Relaxed structures from a DFT study of Si vacancy in Pd2Si (P-62m)

They can include metastable forms and reference structures, such as a clean host or a free molecule. Learned potentials proposed many of the starting structures, and made any amorphous part.

A periodic cell (Pd72Si35), relaxed in r2SCAN:
107
Lattice="0 -11.2088 0 9.7071 5.6044 0 0 0 14.0048" pbc="T T T"
Pd 0.802 -9.707 0.041
Si 0.001 -7.472 0.05
Pd 1.536 -5.661 0.041
Pd 7.372 -1.444 0.04
Si 0.017 -3.706 0.063
Si 6.439 -3.736 0.063
Si 3.255 1.841 0.065
Si 3.25 -5.561 1.721
Pd 5.753 -5.507 1.709
Si 0.031 -0.033 1.721
Si 6.43 -0.009 1.722
Pd 5.134 2.134 1.709
Pd 8.534 3.378 1.708
Pd 2.018 -7.845 1.77
Pd 1.821 -3.464 1.806
Pd 8.375 -3.428 1.77
Pd 5.328 -2.295 1.806
Pd 9.023 0.065 1.77
Pd 2.562 0.157 1.805
Si 3.237 -1.867 3.27
Pd 0.795 -9.705 3.52
Si 0.001 -7.472 3.501
Pd 4.134 -7.075 3.473
Pd 1.538 -5.668 3.52
Pd 7.985 -5.646 3.473
Pd 4.048 -4.106 3.504
Si 0.01 -3.737 3.522
Si 6.47 -3.728 3.522
Pd 0.893 -1.451 3.504
Pd 7.377 -1.439 3.521
Pd 4.77 -0.044 3.502
Pd 7.299 1.514 3.474
Si 3.231 1.863 3.52
Si 6.472 3.737 3.486
Pd 2.055 -7.864 5.249
Si 3.251 -5.611 5.249
Pd 5.782 -5.553 5.249
Pd 8.342 -3.45 5.25
Pd 1.884 -3.429 5.248
Pd 5.263 -2.257 5.248
Si 6.471 0.016 5.249
Pd 2.561 0.086 5.248
Pd 9.021 0.105 5.25
Pd 5.156 2.18 5.249
Pd 8.479 3.376 5.25
Si 9.696 5.597 5.249
Pd 0.794 -9.705 6.977
Si 0.001 -7.472 6.991
Pd 4.136 -7.075 7.028
Pd 1.538 -5.668 6.976
Pd 7.984 -5.647 7.028
Pd 4.047 -4.105 6.994
Si 0.01 -3.737 6.974
Si 6.469 -3.727 6.975
Pd 0.894 -1.45 6.994
Pd 7.376 -1.439 6.976
Pd 4.77 -0.046 6.995
Pd 7.298 1.515 7.027
Si 3.231 1.863 6.975
Si 6.473 3.737 7.006
Si 3.237 -1.867 7.215
Pd 2.017 -7.846 8.727
Pd 1.815 -3.468 8.692
Pd 8.374 -3.427 8.728
Pd 5.332 -2.299 8.694
Pd 9.025 0.064 8.727
Pd 2.562 0.164 8.693
Si 3.248 -5.56 8.775
Pd 5.75 -5.495 8.794
Si 0.033 -0.031 8.775
Si 6.43 -0.011 8.775
Pd 5.125 2.126 8.794
Pd 8.545 3.374 8.794
Si 0.001 -7.472 10.45
Si 0.012 -3.714 10.44
Si 6.447 -3.737 10.441
Si 3.251 1.849 10.439
Pd 0.799 -9.707 10.458
Pd 4.11 -7.084 10.51
Pd 1.538 -5.663 10.458
Pd 7.99 -5.62 10.51
Pd 7.373 -1.442 10.458
Pd 7.319 1.496 10.51
Si 6.473 3.737 10.533
Pd 3.97 -3.968 10.556
Pd 1.052 -1.453 10.556
Pd 4.69 -0.18 10.556
Si 3.236 -1.867 12.132
Pd 5.751 -5.553 12.248
Pd 5.173 2.155 12.248
Pd 8.495 3.401 12.248
Si 0.018 -11.195 12.253
Pd 1.957 -7.832 12.251
Si 3.217 -5.596 12.253
Pd 1.643 -3.587 12.252
Pd 8.419 -3.382 12.25
Pd 5.522 -2.387 12.253
Si 6.475 -0.02 12.253
Pd 9.042 0.005 12.25
Pd 2.545 0.374 12.253
Pd 4.11 -7.089 13.99
Pd 7.985 -5.617 13.99
Pd 3.973 -3.984 13.952
Pd 1.035 -1.446 13.952
Pd 4.704 -0.169 13.953
Pd 7.324 1.499 13.99
Si 6.473 3.737 13.963

A periodic cell (Pd72Si35), relaxed in r2SCAN:
107
Lattice="0 -11.2088 0 9.7071 5.6044 0 0 0 14.0048" pbc="T T T"
Pd 0.799 -9.708 0.034
Si -0.001 -7.474 0.044
Pd 1.535 -5.663 0.034
Pd 7.371 -1.444 0.034
Si 0.014 -3.709 0.056
Si 6.439 -3.739 0.056
Si 3.253 1.84 0.056
Si 3.249 -5.563 1.715
Pd 5.751 -5.509 1.702
Si 0.029 -0.034 1.715
Si 6.427 -0.01 1.715
Pd 5.129 2.13 1.702
Pd 8.532 3.376 1.702
Pd 2.018 -7.848 1.763
Pd 1.817 -3.467 1.799
Pd 8.373 -3.43 1.763
Pd 5.328 -2.298 1.799
Pd 9.021 0.066 1.763
Pd 2.56 0.158 1.799
Si 3.235 -1.869 3.26
Pd 0.792 -9.706 3.513
Si -0.001 -7.474 3.495
Pd 4.133 -7.077 3.467
Pd 1.537 -5.67 3.513
Pd 7.983 -5.648 3.467
Pd 4.046 -4.107 3.496
Si 0.008 -3.739 3.515
Si 6.469 -3.729 3.515
Pd 0.891 -1.453 3.496
Pd 7.376 -1.44 3.513
Pd 4.768 -0.048 3.496
Pd 7.296 1.512 3.467
Si 3.229 1.861 3.515
Si 6.471 3.735 3.482
Pd 2.051 -7.864 5.243
Si 3.248 -5.611 5.242
Pd 5.78 -5.553 5.243
Pd 8.342 -3.451 5.243
Pd 1.881 -3.431 5.241
Pd 5.265 -2.261 5.241
Si 6.469 0.013 5.242
Pd 2.56 0.085 5.241
Pd 9.019 0.103 5.243
Pd 5.153 2.177 5.243
Pd 8.479 3.373 5.243
Si 9.695 5.595 5.242
Pd 0.792 -9.707 6.971
Si -0.001 -7.474 6.984
Pd 4.135 -7.077 7.02
Pd 1.537 -5.67 6.971
Pd 7.982 -5.649 7.02
Pd 4.045 -4.106 6.989
Si 0.008 -3.739 6.968
Si 6.468 -3.729 6.968
Pd 0.893 -1.452 6.988
Pd 7.376 -1.439 6.971
Pd 4.767 -0.05 6.988
Pd 7.295 1.514 7.02
Si 3.23 1.861 6.968
Si 6.471 3.735 6.996
Si 3.235 -1.869 7.218
Pd 2.017 -7.849 8.721
Pd 1.812 -3.47 8.687
Pd 8.372 -3.429 8.721
Pd 5.333 -2.301 8.687
Pd 9.023 0.066 8.721
Pd 2.56 0.163 8.687
Si 3.247 -5.562 8.769
Pd 5.749 -5.499 8.787
Si 0.031 -0.033 8.769
Si 6.428 -0.012 8.769
Pd 5.122 2.123 8.787
Pd 8.542 3.373 8.787
Si -0.001 -7.474 10.443
Si 0.01 -3.715 10.434
Si 6.446 -3.74 10.434
Si 3.249 1.847 10.434
Pd 0.797 -9.709 10.451
Pd 4.109 -7.085 10.505
Pd 1.536 -5.665 10.451
Pd 7.988 -5.622 10.504
Pd 3.969 -3.97 10.549
Pd 1.049 -1.454 10.549
Pd 7.372 -1.443 10.451
Pd 4.688 -0.183 10.549
Pd 7.316 1.495 10.504
Si 6.471 3.735 10.524
Si 3.235 -1.869 12.144
Si 0.017 -11.198 12.246
Pd 1.956 -7.834 12.244
Si 3.216 -5.597 12.246
Pd 5.75 -5.554 12.242
Pd 1.641 -3.589 12.246
Pd 8.416 -3.384 12.244
Pd 5.522 -2.39 12.246
Si 6.473 -0.022 12.246
Pd 9.04 0.006 12.244
Pd 2.542 0.371 12.246
Pd 5.169 2.151 12.242
Pd 8.493 3.399 12.242
Pd 3.971 -3.984 13.945
Pd 1.036 -1.449 13.945
Pd 4.699 -0.175 13.945
Pd 4.109 -7.09 13.983
Pd 7.984 -5.62 13.983
Pd 7.32 1.498 13.983
Si 6.471 3.735 13.958

A periodic cell (Pd72Si35), relaxed in r2SCAN:
107
Lattice="0 -11.2088 0 9.7071 5.6044 0 0 0 14.0048" pbc="T T T"
Pd 0.799 -9.708 0.027
Si 0 -7.473 0.036
Pd 1.536 -5.664 0.027
Si 0.012 -3.711 0.046
Si 6.442 -3.739 0.047
Pd 7.372 -1.443 0.027
Si 3.252 1.844 0.046
Si 3.248 -5.562 1.708
Pd 5.75 -5.503 1.692
Si 0.031 -0.033 1.708
Si 6.427 -0.011 1.708
Pd 5.125 2.127 1.692
Pd 8.538 3.375 1.692
Pd 2.018 -7.848 1.757
Pd 1.815 -3.468 1.792
Pd 8.373 -3.429 1.757
Pd 5.331 -2.299 1.792
Pd 9.022 0.067 1.757
Pd 2.56 0.161 1.792
Si 3.236 -1.869 3.256
Pd 0.793 -9.706 3.506
Si 0 -7.473 3.49
Pd 4.135 -7.076 3.459
Pd 1.537 -5.67 3.506
Pd 7.983 -5.648 3.459
Pd 4.046 -4.106 3.489
Si 0.008 -3.739 3.509
Si 6.469 -3.729 3.509
Pd 0.893 -1.452 3.489
Pd 7.377 -1.439 3.506
Pd 4.768 -0.048 3.489
Pd 7.296 1.514 3.459
Si 3.23 1.862 3.509
Si 6.471 3.736 3.478
Pd 2.052 -7.864 5.235
Si 3.249 -5.61 5.235
Pd 5.781 -5.553 5.235
Pd 8.342 -3.45 5.235
Pd 1.88 -3.431 5.235
Pd 5.266 -2.261 5.235
Si 6.469 0.014 5.235
Pd 2.56 0.086 5.235
Pd 9.019 0.104 5.235
Pd 5.154 2.177 5.235
Pd 8.48 3.374 5.235
Si 9.695 5.595 5.235
Pd 0.793 -9.706 6.964
Si 0 -7.473 6.979
Pd 4.135 -7.076 7.012
Pd 1.537 -5.67 6.964
Pd 7.983 -5.648 7.012
Pd 4.046 -4.106 6.981
Si 0.008 -3.739 6.961
Si 6.469 -3.729 6.961
Pd 0.893 -1.452 6.981
Pd 7.377 -1.439 6.964
Pd 4.768 -0.048 6.981
Pd 7.296 1.514 7.012
Si 3.23 1.862 6.961
Si 6.471 3.736 6.992
Si 3.235 -1.869 7.215
Pd 2.018 -7.848 8.714
Pd 1.815 -3.468 8.679
Pd 8.373 -3.429 8.714
Pd 5.331 -2.299 8.679
Pd 9.023 0.067 8.714
Pd 2.561 0.161 8.679
Si 3.248 -5.562 8.763
Pd 5.75 -5.502 8.779
Si 0.031 -0.033 8.763
Si 6.427 -0.011 8.763
Pd 5.125 2.126 8.779
Pd 8.538 3.375 8.779
Pd 0.798 -9.708 10.444
Si 0 -7.473 10.434
Pd 1.536 -5.664 10.444
Si 0.012 -3.711 10.424
Si 6.443 -3.739 10.424
Pd 7.372 -1.443 10.444
Si 3.251 1.844 10.424
Pd 4.109 -7.087 10.498
Pd 7.987 -5.621 10.499
Pd 3.97 -3.974 10.54
Pd 1.045 -1.452 10.54
Pd 4.692 -0.18 10.54
Pd 7.318 1.497 10.498
Si 6.471 3.736 10.521
Si 0.017 -11.197 12.238
Pd 1.956 -7.833 12.238
Si 3.216 -5.596 12.238
Pd 5.75 -5.553 12.238
Pd 1.64 -3.59 12.238
Pd 8.417 -3.383 12.238
Pd 5.524 -2.39 12.238
Si 3.236 -1.869 12.234
Si 6.473 -0.022 12.238
Pd 9.04 0.006 12.238
Pd 2.543 0.373 12.238
Pd 5.169 2.152 12.238
Pd 8.494 3.4 12.238
Pd 3.97 -3.975 13.935
Pd 1.044 -1.451 13.935
Pd 4.692 -0.18 13.935
Pd 4.109 -7.087 13.977
Pd 7.986 -5.62 13.977
Pd 7.318 1.497 13.977
Si 6.471 3.736 13.954

A periodic cell (Pd72Si35), relaxed in r2SCAN:
107
Lattice="0 -11.2088 0 9.7071 5.6044 0 0 0 14.0048" pbc="T T T"
Si 3.237 -9.309 0.039
Si 0.03 -7.456 0.042
Si 6.442 -7.457 0.039
Si 0.029 -3.755 0.039
Si 6.442 -3.754 0.041
Si 3.237 -1.904 0.041
Pd 4.078 -7.065 0.11
Pd 1.551 -5.606 0.113
Pd 4.079 -4.148 0.116
Pd 1.927 -3.342 1.749
Pd 5.216 -2.179 1.75
Pd 2.537 -0.002 1.75
Pd 1.933 -7.87 1.75
Pd 5.85 -5.612 1.75
Pd 8.438 -3.409 1.75
Si 0 -0.002 1.75
Si 6.472 -0.001 1.75
Pd 8.986 0 1.75
Pd 5.213 2.177 1.75
Pd 8.439 3.406 1.75
Pd 4.079 -7.066 3.391
Pd 1.552 -5.605 3.386
Pd 4.078 -4.148 3.383
Pd 0.851 -9.737 3.521
Si 3.237 -9.309 3.461
Si 0.03 -7.456 3.458
Si 6.442 -7.457 3.462
Pd 8.007 -5.605 3.523
Si 0.029 -3.755 3.461
Si 6.442 -3.754 3.458
Si 3.237 -1.904 3.458
Pd 0.851 -1.474 3.523
Pd 7.338 -1.5 3.507
Pd 4.741 -0.002 3.506
Pd 7.337 1.498 3.506
Si 3.236 -5.604 5.144
Pd 1.971 -7.791 5.209
Pd 5.761 -5.602 5.208
Pd 1.976 -3.418 5.207
Pd 5.192 -2.222 5.227
Si 6.472 -0.002 5.235
Pd 9.034 0 5.227
Pd 5.19 2.216 5.228
Pd 8.433 -3.394 5.27
Si 0.001 0 5.27
Pd 2.553 0.001 5.269
Pd 8.431 3.392 5.268
Pd 0.864 -9.714 7.004
Si 3.241 -9.334 6.986
Si 0.005 -7.465 6.987
Si 6.462 -7.474 6.986
Pd 4.084 -7.076 6.982
Pd 1.539 -5.604 6.983
Pd 7.98 -5.606 7.003
Pd 4.085 -4.136 6.984
Si 0.004 -3.745 6.987
Si 6.463 -3.737 6.986
Si 3.241 -1.878 6.987
Pd 0.864 -1.497 7.002
Pd 7.325 -1.479 6.996
Pd 4.765 -0.002 6.997
Pd 7.325 1.477 6.997
Pd 1.966 -7.802 8.752
Si 3.236 -5.606 8.752
Pd 5.774 -5.608 8.752
Pd 1.968 -3.407 8.753
Pd 8.431 -3.396 8.752
Pd 5.194 -2.219 8.752
Si 0.001 -0.002 8.752
Pd 2.552 -0.003 8.753
Si 6.472 -0.001 8.752
Pd 9.032 -0.001 8.752
Pd 5.19 2.215 8.752
Pd 8.433 3.393 8.752
Pd 0.864 -9.714 10.501
Si 3.241 -9.334 10.518
Si 0.005 -7.465 10.519
Si 6.462 -7.474 10.518
Pd 4.084 -7.076 10.522
Pd 1.539 -5.604 10.522
Pd 7.98 -5.606 10.502
Pd 4.085 -4.136 10.521
Si 0.004 -3.745 10.519
Si 6.463 -3.737 10.518
Si 3.241 -1.878 10.519
Pd 0.864 -1.497 10.504
Pd 7.325 -1.478 10.509
Pd 4.765 -0.002 10.508
Pd 7.324 1.477 10.508
Pd 8.432 -3.395 12.235
Si 0 0 12.235
Pd 2.553 0.002 12.236
Pd 8.43 3.393 12.236
Pd 1.972 -7.792 12.296
Pd 5.761 -5.604 12.296
Pd 1.976 -3.418 12.297
Pd 5.192 -2.222 12.278
Si 6.472 -0.001 12.27
Pd 9.034 0 12.277
Pd 5.19 2.216 12.277
Si 3.236 -5.605 12.36
Pd 0.85 -9.736 13.984
Pd 8.007 -5.605 13.983
Pd 0.851 -1.474 13.982
Pd 7.338 -1.5 13.998
Pd 4.741 -0.002 13.998
Pd 7.337 1.498 13.999

A periodic cell (Pd72Si35), relaxed in r2SCAN:
107
Lattice="0 -11.2088 0 9.7071 5.6044 0 0 0 14.0048" pbc="T T T"
Pd 0.783 -9.704 0.027
Pd 1.538 -5.679 0.027
Si 0.001 -3.733 0.043
Si 6.466 -3.737 0.043
Si 9.706 -1.869 0.046
Pd 7.382 -1.433 0.027
Si 3.237 1.864 0.043
Si 3.242 -5.571 1.731
Pd 5.757 -5.49 1.719
Si 0.024 -0.024 1.731
Si 6.437 -0.011 1.731
Pd 5.11 2.127 1.719
Pd 8.543 3.362 1.719
Pd 2.038 -7.858 1.761
Pd 1.805 -3.466 1.784
Pd 8.353 -3.442 1.761
Pd 5.332 -2.308 1.784
Pd 9.02 0.089 1.761
Pd 2.566 0.167 1.784
Pd 0.779 -9.702 3.496
Pd 4.145 -7.072 3.496
Pd 1.538 -5.683 3.496
Pd 7.98 -5.66 3.496
Pd 4.026 -4.102 3.496
Si 0.004 -3.739 3.496
Si 6.469 -3.731 3.496
Si 3.234 -1.869 3.494
Si 9.706 -1.869 3.496
Pd 0.904 -1.438 3.496
Pd 7.386 -1.43 3.496
Pd 4.773 -0.066 3.496
Pd 7.286 1.521 3.496
Si 3.23 1.864 3.496
Si 6.47 3.736 3.497
Pd 2.038 -7.858 5.23
Pd 1.805 -3.465 5.207
Pd 8.354 -3.442 5.23
Pd 5.332 -2.308 5.207
Pd 9.02 0.089 5.23
Pd 2.567 0.167 5.207
Si 3.242 -5.571 5.261
Pd 5.757 -5.49 5.273
Si 0.024 -0.024 5.261
Si 6.437 -0.011 5.261
Pd 5.11 2.126 5.273
Pd 8.544 3.362 5.273
Si 0.001 -3.733 6.949
Si 6.466 -3.737 6.949
Si 9.706 -1.869 6.946
Si 3.237 1.864 6.949
Pd 0.783 -9.704 6.965
Pd 4.126 -7.069 6.999
Pd 1.538 -5.679 6.965
Pd 7.993 -5.645 6.999
Pd 3.992 -4.002 7.035
Pd 1.008 -1.458 7.036
Pd 7.382 -1.433 6.965
Pd 4.703 -0.146 7.035
Pd 7.292 1.503 6.999
Si 6.47 3.736 6.999
Si 3.234 -1.869 8.114
Pd 2.016 -7.86 8.732
Pd 1.692 -3.562 8.733
Pd 8.364 -3.422 8.733
Pd 5.472 -2.358 8.734
Pd 9.032 0.071 8.733
Pd 2.539 0.313 8.734
Si 3.236 -5.591 8.758
Pd 5.759 -5.536 8.752
Si 0.011 -0.009 8.758
Si 6.457 -0.007 8.758
Pd 5.149 2.151 8.752
Pd 8.502 3.384 8.752
Pd 0.778 -9.699 10.498
Pd 4.121 -7.08 10.498
Pd 1.537 -5.686 10.498
Pd 7.986 -5.635 10.498
Pd 3.976 -4.014 10.498
Si 6.449 -3.759 10.498
Si 9.706 -1.869 10.498
Pd 1.005 -1.438 10.498
Pd 7.39 -1.43 10.498
Pd 4.722 -0.154 10.498
Pd 7.304 1.504 10.498
Si 3.265 1.86 10.498
Si 9.697 1.897 10.498
Si 6.47 3.736 10.499
Si 3.236 -5.591 12.239
Pd 5.759 -5.537 12.244
Si 0.011 -0.009 12.239
Si 6.457 -0.007 12.239
Pd 5.148 2.151 12.244
Pd 8.503 3.383 12.244
Pd 2.016 -7.86 12.264
Pd 1.692 -3.562 12.263
Pd 8.363 -3.422 12.264
Pd 5.472 -2.358 12.263
Pd 9.032 0.072 12.264
Pd 2.539 0.313 12.263
Si 3.235 -1.869 12.884
Pd 4.126 -7.068 13.997
Pd 7.993 -5.645 13.997
Pd 3.992 -4.003 13.961
Pd 1.008 -1.458 13.961
Pd 4.704 -0.146 13.961
Pd 7.292 1.503 13.997
Si 6.47 3.736 14
